Relaxed structures: I4/mmm In(101) on C2/m NbAs2(20-1)

7 cells of In(101) on 3 of NbAs2(20-1), with [1-1-1] along [010]; the film is strained by +2.8% and +2.2% in the plane and −4.2% along its normal. The learned potential PET-MAD placed the film on the substrate, for up to three pairs of terminations. DFT then relaxed up to 6 Å on each side of the interface, with the rest of the substrate held and the rest of the film rigid, and the same atoms of each slab alone.

The interface (As36In35Nb18), relaxed in r2SCAN+rVV10:
89
Lattice="3.4045 0 0 -1.7023 20.5759 0 0 0 38.4" pbc="T T F"
As 0.003 6.186 6.914
As 1.705 13.045 6.914
As 0.003 19.904 6.914
As 0.004 2.375 7.111
As 1.707 9.233 7.111
As 0.004 16.092 7.111
Nb 1.702 4.292 7.71
Nb 0 11.15 7.71
Nb 1.702 18.009 7.71
Nb 0.001 0.276 8.798
Nb 1.703 7.135 8.798
Nb 0.001 13.993 8.798
As 1.702 2.243 9.371
As 0 9.101 9.371
As 1.702 15.96 9.371
As 0.002 5.135 9.62
As 1.704 11.994 9.62
As 0.002 18.852 9.62
As 1.702 6.85 11.502
As 0 13.709 11.502
As 1.702 20.567 11.502
As 1.702 2.916 11.724
As 0 9.774 11.724
As 1.702 16.633 11.724
Nb 0 4.875 12.324
Nb 1.702 11.734 12.324
Nb 0 18.593 12.324
Nb 1.702 0.846 13.424
Nb 0 7.705 13.424
Nb 1.702 14.564 13.424
As 0 2.806 14.023
As 1.702 9.665 14.023
As 0 16.523 14.023
As 1.705 5.739 14.244
As -0.001 12.595 14.246
As 1.7 19.462 14.257
As 1.688 0.564 16.138
As 0.018 7.427 16.138
As 1.697 14.274 16.125
As 0.011 3.515 16.371
As 1.704 10.35 16.378
As -0.013 17.221 16.376
Nb 1.72 5.459 16.959
Nb -0.003 12.308 16.962
Nb 1.687 19.179 17.002
Nb -0.024 1.471 18.022
Nb 1.728 8.281 18.033
Nb -0.008 15.135 18.02
As 0.018 10.191 18.72
As 1.691 17.032 18.724
As 1.679 3.364 18.768
As 0.032 6.362 18.874
As 1.695 13.221 18.867
As -0.024 20.159 18.866
In -0.045 16.674 20.948
In 3.226 1.785 21.041
In 1.863 7.952 21.088
In 1.08 4.845 21.154
In -0.025 13.761 21.164
In 0.335 10.811 21.355
In -0.258 19.522 21.529
In 0.217 7.28 23.666
In 1.422 1.326 23.795
In 3.004 4.129 23.803
In 2.18 10.17 23.868
In 1.181 13.147 23.932
In -0.742 16.089 23.872
In 1.285 18.951 24.034
In 2.881 0.328 26.445
In 1.178 3.267 26.445
In 2.881 6.206 26.445
In 1.178 9.146 26.445
In -0.524 12.085 26.445
In 1.178 15.024 26.445
In -0.524 17.964 26.445
In 2.897 2.304 28.974
In 1.195 5.244 28.974
In -0.507 8.183 28.974
In 1.195 11.123 28.974
In -0.507 14.062 28.974
In 1.195 17.002 28.974
In -0.507 19.941 28.974
In 1.207 1.329 31.611
In 2.91 4.268 31.611
In 1.207 7.208 31.611
In -0.495 10.147 31.611
In 1.207 13.086 31.611
In -0.495 16.026 31.611
In 1.207 18.965 31.611

The strained slab of I4/mmm In(101) alone (In35), relaxed in r2SCAN+rVV10:
35
Lattice="3.4045 0 0 -1.7023 20.5759 0 0 0 24" pbc="T T F"
In 2.708 2.244 6.958
In 1.005 5.183 6.958
In 2.707 8.123 6.958
In 1.006 11.062 6.958
In -0.697 14.002 6.958
In 1.006 16.941 6.958
In -0.697 19.88 6.958
In 1.024 1.236 9.545
In 2.726 4.175 9.545
In 1.024 7.115 9.545
In -0.678 10.054 9.545
In 1.024 12.994 9.545
In -0.678 15.933 9.545
In 1.024 18.872 9.545
In 2.716 0.295 11.995
In 1.014 3.235 11.995
In 2.716 6.174 11.995
In 1.014 9.114 11.995
In -0.688 12.053 11.995
In 1.014 14.992 11.995
In -0.689 17.932 11.995
In 2.733 2.272 14.523
In 1.03 5.212 14.523
In -0.672 8.151 14.523
In 1.03 11.091 14.523
In -0.672 14.03 14.523
In 1.03 16.969 14.523
In -0.672 19.909 14.523
In 1.043 1.297 17.16
In 2.745 4.236 17.16
In 1.043 7.176 17.16
In -0.659 10.115 17.16
In 1.043 13.054 17.16
In -0.659 15.994 17.16
In 1.043 18.933 17.16
